Relaxed structures from a DFT study of the fcc Cu(111) / 6.8 N atoms per nm² / hcp Ru(0001) junction

They can include metastable forms and reference structures, such as a clean host or a free molecule. Learned potentials proposed many of the starting structures, and made any amorphous part.

The stack (Cu65N5Ru60), relaxed in r2SCAN under constraints:
130
Lattice="9.2423 0 0 -4.6212 8.0041 0 0 0 33" pbc="T T F"
Cu 5.332 0.205 6.5
Cu 2.844 0.821 6.5
Cu 0.355 1.437 6.5
Cu 7.109 2.052 6.5
Cu 4.621 2.668 6.5
Cu 2.133 3.284 6.5
Cu -0.355 3.899 6.5
Cu 6.399 4.515 6.5
Cu 3.91 5.131 6.5
Cu 1.422 5.747 6.5
Cu -1.066 6.362 6.5
Cu -3.555 6.978 6.5
Cu 3.199 7.594 6.5
Cu 1.422 0.41 8.544
Cu 8.176 1.026 8.544
Cu 5.688 1.642 8.544
Cu 3.199 2.258 8.544
Cu 0.711 2.873 8.544
Cu -1.777 3.489 8.544
Cu 4.977 4.105 8.544
Cu 2.488 4.72 8.544
Cu 0 5.336 8.544
Cu -2.488 5.952 8.544
Cu 4.266 6.567 8.544
Cu 1.777 7.183 8.544
Cu -0.711 7.799 8.544
Cu 6.769 0.618 10.557
Cu 4.271 1.249 10.563
Cu 1.784 1.859 10.556
Cu -0.72 2.462 10.58
Cu 6.035 3.087 10.588
Cu 3.556 3.707 10.606
Cu 1.045 4.297 10.578
Cu -1.437 4.909 10.594
Cu 5.319 5.54 10.624
Cu 2.842 6.134 10.588
Cu 0.348 6.767 10.566
Cu -2.131 7.382 10.579
Cu -4.594 8.001 10.565
Cu 5.347 0.237 12.552
Cu 2.855 0.854 12.575
Cu 0.391 1.464 12.582
Cu 7.079 2.073 12.621
Cu 2.118 3.317 12.624
Cu 1.386 5.696 12.603
Cu -1.072 6.32 12.611
Cu 3.26 7.587 12.555
Cu 4.641 2.696 12.663
Cu -0.383 3.892 12.679
Cu 6.378 4.52 12.683
Cu -3.539 6.976 12.671
Cu 3.891 5.136 12.756
Cu 1.81 7.159 14.407
Cu 8.16 1.097 14.505
Cu -0.707 7.719 14.488
Cu 1.488 0.415 14.62
Cu 3.231 2.387 14.606
Cu 0.697 2.945 14.699
Cu -2.425 5.998 14.748
Cu 5.663 1.643 14.794
Cu -1.765 3.415 14.759
Cu 0.034 5.321 14.834
Cu 4.329 6.573 14.803
Cu 4.935 4.148 14.87
Cu 2.477 4.761 14.863
N 1.964 1.889 16.024
N 4.369 0.549 16.11
N 8.945 0.454 16.102
N 6.605 4.541 16.102
N 2.024 7.148 16.238
Ru -0.997 4.514 17.25
Ru -1.078 7.158 17.244
Ru 1.263 0.495 17.303
Ru -1.078 1.872 17.257
Ru 3.568 1.903 17.278
Ru 5.859 3.147 17.289
Ru 1.261 3.245 17.289
Ru 3.583 4.524 17.343
Ru 1.244 5.76 17.297
Ru -3.393 5.894 17.305
Ru 5.878 0.546 17.353
Ru 3.603 7.147 17.365
Ru 6.673 1.86 19.422
Ru -0.272 3.179 19.377
Ru 4.356 3.182 19.417
Ru 2.043 4.519 19.437
Ru 4.356 5.835 19.448
Ru -0.279 5.857 19.383
Ru -2.575 7.182 19.405
Ru -0.273 0.524 19.496
Ru 4.338 0.511 19.488
Ru 2.037 1.846 19.459
Ru -2.578 4.515 19.502
Ru 2.028 7.182 19.491
Ru 1.272 0.509 21.618
Ru 5.887 0.522 21.619
Ru -1.042 1.851 21.646
Ru 3.581 1.852 21.593
Ru 1.268 3.188 21.6
Ru 5.893 3.177 21.606
Ru -1.027 4.514 21.582
Ru 1.262 5.837 21.602
Ru -3.346 5.855 21.61
Ru -1.041 7.18 21.644
Ru 3.585 7.18 21.599
Ru 3.58 4.512 21.653
Ru -0.275 0.512 23.746
Ru 4.346 0.512 23.746
Ru 2.036 1.846 23.746
Ru 6.657 1.846 23.746
Ru -0.275 3.18 23.746
Ru 4.346 3.18 23.746
Ru -2.585 4.514 23.746
Ru 2.036 4.514 23.746
Ru -0.275 5.848 23.746
Ru 4.346 5.848 23.746
Ru -2.585 7.183 23.746
Ru 2.036 7.183 23.746
Ru 1.266 0.512 25.893
Ru 5.887 0.512 25.893
Ru -1.045 1.846 25.893
Ru 3.576 1.846 25.893
Ru 1.266 3.18 25.893
Ru 5.887 3.18 25.893
Ru -1.045 4.514 25.893
Ru 3.576 4.514 25.893
Ru -3.356 5.848 25.893
Ru 1.266 5.848 25.893
Ru -1.045 7.183 25.893
Ru 3.576 7.183 25.893

The stack (Cu65N5Ru60), relaxed in r2SCAN under constraints:
130
Lattice="9.2423 0 0 -4.6212 8.0041 0 0 0 33" pbc="T T F"
Cu 5.332 0.205 6.5
Cu 2.844 0.821 6.5
Cu 0.355 1.437 6.5
Cu 7.109 2.052 6.5
Cu 4.621 2.668 6.5
Cu 2.133 3.284 6.5
Cu -0.355 3.899 6.5
Cu 6.399 4.515 6.5
Cu 3.91 5.131 6.5
Cu 1.422 5.747 6.5
Cu -1.066 6.362 6.5
Cu -3.555 6.978 6.5
Cu 3.199 7.594 6.5
Cu 1.422 0.41 8.544
Cu 8.176 1.026 8.544
Cu 5.688 1.642 8.544
Cu 3.199 2.258 8.544
Cu 0.711 2.873 8.544
Cu -1.777 3.489 8.544
Cu 4.977 4.105 8.544
Cu 2.488 4.72 8.544
Cu 0 5.336 8.544
Cu -2.488 5.952 8.544
Cu 4.266 6.567 8.544
Cu 1.777 7.183 8.544
Cu -0.711 7.799 8.544
Cu 9.221 0.001 10.571
Cu 6.758 0.585 10.58
Cu 4.277 1.22 10.602
Cu 1.772 1.85 10.579
Cu -0.713 2.466 10.564
Cu 6.035 3.051 10.565
Cu 3.576 3.685 10.596
Cu 1.082 4.318 10.577
Cu -1.429 4.936 10.553
Cu 5.307 5.541 10.563
Cu 2.841 6.141 10.635
Cu 0.364 6.761 10.596
Cu -2.145 7.387 10.574
Cu 6.351 4.501 12.533
Cu 2.835 0.831 12.605
Cu 0.319 1.429 12.609
Cu 7.103 1.986 12.586
Cu 2.173 3.296 12.612
Cu -0.35 3.942 12.563
Cu -1.057 6.366 12.607
Cu -3.603 6.987 12.59
Cu 5.37 0.193 12.667
Cu 4.655 2.653 12.697
Cu 3.917 5.109 12.704
Cu 1.414 5.743 12.727
Cu 3.191 7.571 12.704
Cu -1.837 3.462 14.407
Cu 0.712 2.942 14.513
Cu -2.589 5.918 14.488
Cu 1.399 0.376 14.617
Cu -0.638 7.838 14.599
Cu 3.215 2.294 14.7
Cu 8.164 0.975 14.777
Cu 5.698 1.643 14.848
Cu 2.424 4.647 14.773
Cu -0.044 5.375 14.808
Cu 4.317 6.54 14.763
Cu 4.959 4.055 14.856
Cu 1.755 7.232 14.87
N 2.938 0.677 16.036
N 0.569 1.926 16.107
N -1.645 5.929 16.114
N 2.932 5.995 16.099
N -1.721 3.261 16.236
Ru -3.262 5.947 17.247
Ru 1.382 0.592 17.309
Ru 6.031 0.595 17.345
Ru 3.764 1.967 17.294
Ru 5.931 3.238 17.302
Ru 1.407 3.305 17.262
Ru 3.731 4.559 17.255
Ru 1.355 5.938 17.291
Ru -0.867 7.299 17.282
Ru 3.729 7.321 17.31
Ru -0.934 1.89 17.36
Ru -0.888 4.622 17.358
Ru 5.261 1.922 19.44
Ru 2.943 3.26 19.382
Ru 0.652 4.588 19.427
Ru 5.257 4.604 19.387
Ru -3.984 7.255 19.408
Ru 0.637 7.258 19.421
Ru 2.946 0.592 19.463
Ru 7.558 0.58 19.451
Ru 0.642 1.932 19.498
Ru -1.68 3.266 19.493
Ru -1.682 5.937 19.49
Ru 2.95 5.923 19.504
Ru 1.402 0.588 21.621
Ru -0.906 1.919 21.602
Ru 3.719 1.931 21.602
Ru 1.408 3.263 21.648
Ru 6.012 3.26 21.604
Ru -0.9 4.602 21.624
Ru 3.721 4.582 21.587
Ru -3.219 5.927 21.645
Ru 1.402 5.925 21.607
Ru -0.901 7.263 21.597
Ru 3.723 7.261 21.614
Ru 6.024 0.591 21.656
Ru 2.952 0.591 23.749
Ru 7.573 0.591 23.749
Ru 0.641 1.925 23.749
Ru 5.262 1.925 23.749
Ru -1.669 3.259 23.749
Ru 2.952 3.259 23.749
Ru 0.641 4.593 23.749
Ru 5.262 4.593 23.749
Ru -1.669 5.927 23.749
Ru 2.952 5.927 23.749
Ru -3.98 7.261 23.749
Ru 0.641 7.261 23.749
Ru 1.411 0.591 25.895
Ru 6.033 0.591 25.895
Ru -0.899 1.925 25.895
Ru 3.722 1.925 25.895
Ru 1.411 3.259 25.895
Ru 6.033 3.259 25.895
Ru -0.899 4.593 25.895
Ru 3.722 4.593 25.895
Ru -3.21 5.927 25.895
Ru 1.411 5.927 25.895
Ru -0.899 7.261 25.895
Ru 3.722 7.261 25.895

The stack (Cu65N5Ru60), relaxed in r2SCAN under constraints:
130
Lattice="9.2423 0 0 -4.6212 8.0041 0 0 0 33" pbc="T T F"
Cu 5.332 0.205 6.5
Cu 2.844 0.821 6.5
Cu 0.355 1.437 6.5
Cu 7.109 2.052 6.5
Cu 4.621 2.668 6.5
Cu 2.133 3.284 6.5
Cu -0.355 3.899 6.5
Cu 6.399 4.515 6.5
Cu 3.91 5.131 6.5
Cu 1.422 5.747 6.5
Cu -1.066 6.362 6.5
Cu -3.555 6.978 6.5
Cu 3.199 7.594 6.5
Cu 1.422 0.41 8.544
Cu 8.176 1.026 8.544
Cu 5.688 1.642 8.544
Cu 3.199 2.258 8.544
Cu 0.711 2.873 8.544
Cu -1.777 3.489 8.544
Cu 4.977 4.105 8.544
Cu 2.488 4.72 8.544
Cu 0 5.336 8.544
Cu -2.488 5.952 8.544
Cu 4.266 6.567 8.544
Cu 1.777 7.183 8.544
Cu -0.711 7.799 8.544
Cu 6.747 0.617 10.581
Cu 4.268 1.218 10.589
Cu 1.783 1.837 10.583
Cu -0.712 2.471 10.576
Cu 6.038 3.07 10.574
Cu 3.556 3.682 10.57
Cu 1.067 4.316 10.592
Cu -1.428 4.932 10.572
Cu 5.321 5.528 10.569
Cu 2.834 6.146 10.601
Cu 0.372 6.761 10.6
Cu -2.129 7.385 10.575
Cu 4.607 8.002 10.558
Cu 2.867 0.797 12.645
Cu 0.344 1.426 12.598
Cu 7.119 2.068 12.616
Cu 4.61 2.666 12.629
Cu 2.154 3.289 12.61
Cu -0.38 3.952 12.613
Cu 6.38 4.487 12.608
Cu 3.897 5.095 12.625
Cu -1.021 6.377 12.623
Cu -3.578 6.969 12.564
Cu 3.16 7.604 12.616
Cu 5.344 0.188 12.663
Cu 1.433 5.725 12.736
Cu 0.739 2.942 14.511
Cu -2.431 5.894 14.503
Cu 4.181 6.596 14.545
Cu 1.365 0.329 14.587
Cu 5.633 1.701 14.612
Cu 8.154 0.981 14.658
Cu 3.226 2.274 14.69
Cu -1.766 3.556 14.699
Cu 4.99 4.082 14.759
Cu 2.439 4.696 14.847
Cu 1.765 7.107 14.841
Cu -0.613 7.799 14.784
Cu 0.016 5.387 14.879
N 6.686 1.344 16.137
N 2.097 1.45 16.062
N -0.354 2.768 16.068
N 4.315 5.422 16.075
N -2.516 6.801 16.136
Ru 1.294 2.812 17.233
Ru 5.866 0.025 17.285
Ru 1.28 0.113 17.317
Ru 3.631 1.446 17.275
Ru 8.236 1.393 17.34
Ru 5.875 2.767 17.255
Ru -1.017 4.14 17.278
Ru 3.59 4.052 17.267
Ru 5.93 5.385 17.259
Ru 1.28 5.46 17.285
Ru -0.947 6.723 17.269
Ru 3.558 6.793 17.266
Ru 4.359 0.085 19.383
Ru 8.998 0.064 19.413
Ru 4.378 2.753 19.406
Ru 2.071 4.094 19.374
Ru 6.693 4.07 19.375
Ru -0.241 5.414 19.44
Ru 2.062 6.755 19.404
Ru 2.064 1.429 19.469
Ru 6.678 1.418 19.486
Ru -0.239 2.76 19.467
Ru 4.378 5.416 19.462
Ru -2.554 6.744 19.462
Ru 1.298 0.083 21.613
Ru 5.915 0.077 21.569
Ru 3.61 1.421 21.611
Ru 8.23 1.411 21.599
Ru 1.304 2.756 21.574
Ru 5.914 2.753 21.608
Ru -1.015 4.087 21.609
Ru 3.609 4.083 21.589
Ru 1.3 5.418 21.604
Ru 5.924 5.41 21.575
Ru -1.007 6.749 21.581
Ru 3.607 6.751 21.608
Ru 4.374 0.082 23.726
Ru 8.995 0.082 23.726
Ru 2.064 1.416 23.726
Ru 6.685 1.416 23.726
Ru -0.247 2.75 23.726
Ru 4.374 2.75 23.726
Ru 2.064 4.084 23.726
Ru 6.685 4.084 23.726
Ru -0.247 5.418 23.726
Ru 4.374 5.418 23.726
Ru -2.558 6.752 23.726
Ru 2.064 6.752 23.726
Ru 1.293 0.082 25.872
Ru 5.915 0.082 25.872
Ru 3.604 1.416 25.872
Ru 8.225 1.416 25.872
Ru 1.293 2.75 25.872
Ru 5.915 2.75 25.872
Ru -1.017 4.084 25.872
Ru 3.604 4.084 25.872
Ru 1.293 5.418 25.872
Ru 5.915 5.418 25.872
Ru -1.017 6.752 25.872
Ru 3.604 6.752 25.872

The stack (Cu65N5Ru60), relaxed in r2SCAN under constraints:
130
Lattice="9.2423 0 0 -4.6212 8.0041 0 0 0 33" pbc="T T F"
Cu 5.332 0.205 6.5
Cu 2.844 0.821 6.5
Cu 0.355 1.437 6.5
Cu 7.109 2.052 6.5
Cu 4.621 2.668 6.5
Cu 2.133 3.284 6.5
Cu -0.355 3.899 6.5
Cu 6.399 4.515 6.5
Cu 3.91 5.131 6.5
Cu 1.422 5.747 6.5
Cu -1.066 6.362 6.5
Cu -3.555 6.978 6.5
Cu 3.199 7.594 6.5
Cu 1.422 0.41 8.544
Cu 8.176 1.026 8.544
Cu 5.688 1.642 8.544
Cu 3.199 2.258 8.544
Cu 0.711 2.873 8.544
Cu -1.777 3.489 8.544
Cu 4.977 4.105 8.544
Cu 2.488 4.72 8.544
Cu 0 5.336 8.544
Cu -2.488 5.952 8.544
Cu 4.266 6.567 8.544
Cu 1.777 7.183 8.544
Cu -0.711 7.799 8.544
Cu 6.766 0.616 10.585
Cu 4.26 1.226 10.556
Cu 1.771 1.847 10.574
Cu -0.721 2.465 10.584
Cu 6.044 3.072 10.574
Cu 3.536 3.701 10.584
Cu 1.057 4.296 10.583
Cu -1.417 4.921 10.583
Cu 5.317 5.526 10.584
Cu 2.835 6.165 10.584
Cu 0.347 6.764 10.574
Cu -2.141 7.366 10.585
Cu -4.613 7.995 10.585
Cu 5.338 0.208 12.578
Cu 2.837 0.801 12.578
Cu 0.321 1.463 12.61
Cu 4.6 2.67 12.577
Cu 6.433 4.518 12.609
Cu 3.859 5.161 12.649
Cu 1.401 5.704 12.609
Cu -3.57 6.917 12.65
Cu 3.244 7.608 12.65
Cu 7.114 2.059 12.659
Cu 2.11 3.283 12.658
Cu -0.362 3.895 12.656
Cu -1.069 6.343 12.658
Cu 1.309 0.454 14.512
Cu 5.064 4.163 14.509
Cu 1.778 7.062 14.513
Cu 5.693 1.692 14.607
Cu 3.136 2.236 14.608
Cu -0.678 7.754 14.609
Cu 8.131 1.024 14.808
Cu 0.707 2.811 14.762
Cu -1.834 3.507 14.763
Cu 2.495 4.682 14.808
Cu 0.037 5.361 14.761
Cu -2.475 5.974 14.808
Cu 4.258 6.561 14.851
N 4.262 1.23 15.986
N -0.36 3.894 16.073
N 4.194 3.941 16.144
N -2.671 7.816 16.142
N 2.027 7.936 16.143
Ru 1.144 1.243 17.247
Ru 5.837 3.919 17.246
Ru 1.185 6.524 17.246
Ru 5.804 1.259 17.292
Ru -1.149 2.528 17.263
Ru 3.464 2.548 17.293
Ru 1.221 3.896 17.258
Ru -1.149 5.264 17.261
Ru 3.464 5.281 17.297
Ru -3.471 6.515 17.295
Ru -1.101 7.881 17.292
Ru 3.553 7.895 17.294
Ru -0.36 1.229 19.387
Ru 1.937 2.554 19.372
Ru 6.571 2.577 19.372
Ru -2.669 5.229 19.385
Ru 1.948 5.231 19.386
Ru -0.347 6.556 19.372
Ru 4.26 6.564 19.414
Ru 4.26 1.228 19.453
Ru -0.361 3.896 19.497
Ru 4.262 3.899 19.496
Ru -2.676 7.899 19.497
Ru 1.953 7.894 19.496
Ru 1.18 1.231 21.61
Ru 5.809 1.232 21.595
Ru -1.131 2.56 21.589
Ru 3.486 2.565 21.596
Ru 1.186 3.895 21.587
Ru 5.808 3.897 21.607
Ru -1.129 5.233 21.589
Ru 3.491 5.226 21.597
Ru -3.435 6.563 21.596
Ru 1.181 6.56 21.61
Ru -1.126 7.891 21.593
Ru 3.491 7.902 21.595
Ru -0.362 1.228 23.726
Ru 4.259 1.228 23.726
Ru 1.948 2.562 23.726
Ru 6.569 2.562 23.726
Ru -0.362 3.896 23.726
Ru 4.259 3.896 23.726
Ru -2.673 5.23 23.726
Ru 1.948 5.23 23.726
Ru -0.362 6.564 23.726
Ru 4.259 6.564 23.726
Ru -2.673 7.898 23.726
Ru 1.948 7.898 23.726
Ru 1.178 1.228 25.872
Ru 5.799 1.228 25.872
Ru -1.133 2.562 25.872
Ru 3.489 2.562 25.872
Ru 1.178 3.896 25.872
Ru 5.799 3.896 25.872
Ru -1.133 5.23 25.872
Ru 3.489 5.23 25.872
Ru -3.443 6.564 25.872
Ru 1.178 6.564 25.872
Ru -1.133 7.898 25.872
Ru 3.489 7.898 25.872

The stack (Cu65N5Ru60), relaxed in r2SCAN under constraints:
130
Lattice="9.2423 0 0 -4.6212 8.0041 0 0 0 33" pbc="T T F"
Cu 5.332 0.205 6.5
Cu 2.844 0.821 6.5
Cu 0.355 1.437 6.5
Cu 7.109 2.052 6.5
Cu 4.621 2.668 6.5
Cu 2.133 3.284 6.5
Cu -0.355 3.899 6.5
Cu 6.399 4.515 6.5
Cu 3.91 5.131 6.5
Cu 1.422 5.747 6.5
Cu -1.066 6.362 6.5
Cu -3.555 6.978 6.5
Cu 3.199 7.594 6.5
Cu 1.422 0.41 8.544
Cu 8.176 1.026 8.544
Cu 5.688 1.642 8.544
Cu 3.199 2.258 8.544
Cu 0.711 2.873 8.544
Cu -1.777 3.489 8.544
Cu 4.977 4.105 8.544
Cu 2.488 4.72 8.544
Cu 0 5.336 8.544
Cu -2.488 5.952 8.544
Cu 4.266 6.567 8.544
Cu 1.777 7.183 8.544
Cu -0.711 7.799 8.544
Cu 6.76 0.602 10.566
Cu 4.266 1.238 10.566
Cu 1.788 1.856 10.573
Cu -0.708 2.441 10.573
Cu 6.047 3.084 10.577
Cu 3.546 3.709 10.586
Cu 1.045 4.309 10.573
Cu -1.44 4.906 10.586
Cu 5.329 5.536 10.64
Cu 2.845 6.141 10.577
Cu 0.339 6.764 10.565
Cu -2.148 7.385 10.577
Cu -4.604 7.995 10.585
Cu 5.329 0.201 12.571
Cu 2.846 0.816 12.604
Cu 0.426 1.443 12.623
Cu 7.103 2.045 12.603
Cu 4.628 2.704 12.591
Cu 2.085 3.338 12.625
Cu -0.386 3.827 12.625
Cu 1.417 5.747 12.602
Cu -1.11 6.348 12.591
Cu 3.226 7.561 12.591
Cu 6.401 4.497 12.711
Cu 3.893 5.128 12.711
Cu -3.549 6.987 12.71
Cu 8.285 0.984 14.508
Cu 3.173 2.367 14.51
Cu -0.091 5.255 14.509
Cu 5.633 1.672 14.59
Cu 1.832 7.206 14.59
Cu -0.718 7.732 14.592
Cu 1.475 0.409 14.814
Cu 0.709 2.869 14.839
Cu -1.805 3.433 14.815
Cu 4.925 4.052 14.786
Cu 2.454 4.763 14.814
Cu -2.426 5.927 14.783
Cu 4.247 6.628 14.783
N 5.332 0.199 15.985
N 2.947 1.502 16.149
N 7.649 1.616 16.145
N 0.778 5.488 16.145
N 5.332 5.539 16.071
Ru -0.863 5.514 17.249
Ru 3.79 0.17 17.291
Ru 8.45 0.185 17.25
Ru 1.42 1.539 17.299
Ru 6.075 1.552 17.289
Ru -0.798 2.918 17.299
Ru 3.789 2.91 17.251
Ru 1.509 4.152 17.302
Ru 6.123 4.171 17.264
Ru 3.753 5.536 17.263
Ru -3.122 6.905 17.266
Ru 1.51 6.885 17.29
Ru 0.711 0.2 19.39
Ru 0.713 2.869 19.417
Ru 5.321 2.877 19.375
Ru -1.599 4.204 19.389
Ru 3.025 4.202 19.391
Ru -1.598 6.857 19.374
Ru 3.036 6.879 19.375
Ru 5.334 0.201 19.453
Ru 3.021 1.538 19.499
Ru 7.648 1.534 19.499
Ru 0.711 5.535 19.498
Ru 5.334 5.537 19.499
Ru 3.786 0.196 21.597
Ru 8.414 0.198 21.612
Ru 1.482 1.531 21.598
Ru 6.099 1.541 21.595
Ru -0.835 2.869 21.599
Ru 3.792 2.872 21.612
Ru 1.482 4.207 21.6
Ru 6.101 4.199 21.591
Ru -0.835 5.536 21.61
Ru 3.787 5.538 21.589
Ru -3.139 6.873 21.592
Ru 1.486 6.869 21.598
Ru 0.714 0.201 23.728
Ru 5.335 0.201 23.728
Ru 3.025 1.535 23.728
Ru 7.646 1.535 23.728
Ru 0.714 2.869 23.728
Ru 5.335 2.869 23.728
Ru -1.597 4.203 23.728
Ru 3.025 4.203 23.728
Ru 0.714 5.537 23.728
Ru 5.335 5.537 23.728
Ru -1.597 6.871 23.728
Ru 3.025 6.871 23.728
Ru 3.795 0.201 25.875
Ru 8.416 0.201 25.875
Ru 1.484 1.535 25.875
Ru 6.105 1.535 25.875
Ru -0.826 2.869 25.875
Ru 3.795 2.869 25.875
Ru 1.484 4.203 25.875
Ru 6.105 4.203 25.875
Ru -0.826 5.537 25.875
Ru 3.795 5.537 25.875
Ru -3.137 6.871 25.875
Ru 1.484 6.871 25.875

The stack (Cu64N5Ru60), relaxed in r2SCAN under constraints:
129
Lattice="9.2423 0 0 -4.6212 8.0041 0 0 0 33" pbc="T T F"
Cu 5.332 0.205 6.5
Cu 2.844 0.821 6.5
Cu 0.355 1.437 6.5
Cu 7.109 2.052 6.5
Cu 4.621 2.668 6.5
Cu 2.133 3.284 6.5
Cu -0.355 3.899 6.5
Cu 6.399 4.515 6.5
Cu 3.91 5.131 6.5
Cu 1.422 5.747 6.5
Cu -1.066 6.362 6.5
Cu -3.555 6.978 6.5
Cu 3.199 7.594 6.5
Cu 1.422 0.41 8.544
Cu 8.176 1.026 8.544
Cu 5.688 1.642 8.544
Cu 3.199 2.258 8.544
Cu 0.711 2.873 8.544
Cu -1.777 3.489 8.544
Cu 4.977 4.105 8.544
Cu 2.488 4.72 8.544
Cu 0 5.336 8.544
Cu -2.488 5.952 8.544
Cu 4.266 6.567 8.544
Cu 1.777 7.183 8.544
Cu -0.711 7.799 8.544
Cu 6.754 0.613 10.575
Cu 4.253 1.242 10.562
Cu 1.775 1.827 10.565
Cu -0.714 2.46 10.585
Cu 6.043 3.087 10.584
Cu 3.548 3.697 10.568
Cu 1.042 4.287 10.56
Cu -1.421 4.918 10.625
Cu 5.345 5.537 10.59
Cu 2.841 6.158 10.571
Cu 0.334 6.763 10.564
Cu -2.138 7.366 10.606
Cu 4.62 7.984 10.593
Cu 1.379 5.699 12.543
Cu 5.276 0.206 12.556
Cu 2.841 0.823 12.615
Cu 0.37 1.446 12.608
Cu 7.109 2.074 12.61
Cu 4.591 2.685 12.613
Cu 2.125 3.246 12.574
Cu 3.94 5.139 12.6
Cu 3.191 7.584 12.635
Cu -0.362 3.891 12.714
Cu 6.415 4.508 12.701
Cu -1.079 6.348 12.718
Cu -3.559 6.944 12.687
Cu 5.682 1.591 14.528
Cu 2.495 4.703 14.461
Cu 1.564 7.126 14.491
Cu 1.369 0.375 14.613
Cu 8.286 1.101 14.602
Cu 0.76 2.893 14.733
Cu 4.966 4.096 14.694
Cu -0.785 7.833 14.709
Cu -1.751 3.554 14.848
Cu 4.249 6.556 14.813
Cu -0.11 5.342 14.858
Cu -2.545 5.918 14.894
N 2.516 0.872 16.037
N 4.809 2.515 15.993
N 2.282 3.618 16.007
N 2.467 6.382 15.998
N 7.112 1.085 16.07
Ru 0.918 0.992 17.226
Ru 5.526 1.043 17.217
Ru 3.233 2.341 17.194
Ru -1.314 2.394 17.248
Ru 5.598 3.767 17.238
Ru -1.383 5.015 17.218
Ru 3.26 5.006 17.164
Ru 0.872 6.373 17.194
Ru 3.3 7.692 17.22
Ru 0.841 3.697 17.266
Ru 5.549 6.324 17.275
Ru -1.357 7.592 17.263
Ru 0.176 7.694 19.346
Ru 2.481 1.016 19.403
Ru 7.1 1.013 19.405
Ru 0.183 2.342 19.369
Ru 4.793 2.359 19.388
Ru 2.48 3.691 19.373
Ru 7.112 3.676 19.354
Ru 0.171 5.042 19.365
Ru 4.775 5.016 19.359
Ru -2.146 6.342 19.379
Ru 2.478 6.351 19.381
Ru -4.442 7.694 19.354
Ru 3.248 2.354 21.529
Ru 7.874 2.352 21.534
Ru 0.933 3.687 21.549
Ru 5.557 3.693 21.549
Ru -1.37 5.017 21.505
Ru 3.246 5.021 21.538
Ru -1.368 7.687 21.532
Ru 3.254 7.686 21.517
Ru 0.94 1.014 21.562
Ru 5.558 1.021 21.558
Ru 5.552 6.35 21.552
Ru 0.936 6.358 21.551
Ru 2.482 1.018 23.672
Ru 7.103 1.018 23.672
Ru 0.171 2.352 23.672
Ru 4.792 2.352 23.672
Ru 2.482 3.686 23.672
Ru 7.103 3.686 23.672
Ru 0.171 5.02 23.672
Ru 4.792 5.02 23.672
Ru -2.139 6.354 23.672
Ru 2.482 6.354 23.672
Ru 0.171 7.688 23.672
Ru 4.792 7.688 23.672
Ru 0.941 1.018 25.818
Ru 5.563 1.018 25.818
Ru 3.252 2.352 25.818
Ru 7.873 2.352 25.818
Ru 0.941 3.686 25.818
Ru 5.563 3.686 25.818
Ru -1.369 5.02 25.818
Ru 3.252 5.02 25.818
Ru 0.941 6.354 25.818
Ru 5.563 6.354 25.818
Ru -1.369 7.688 25.818
Ru 3.252 7.688 25.818
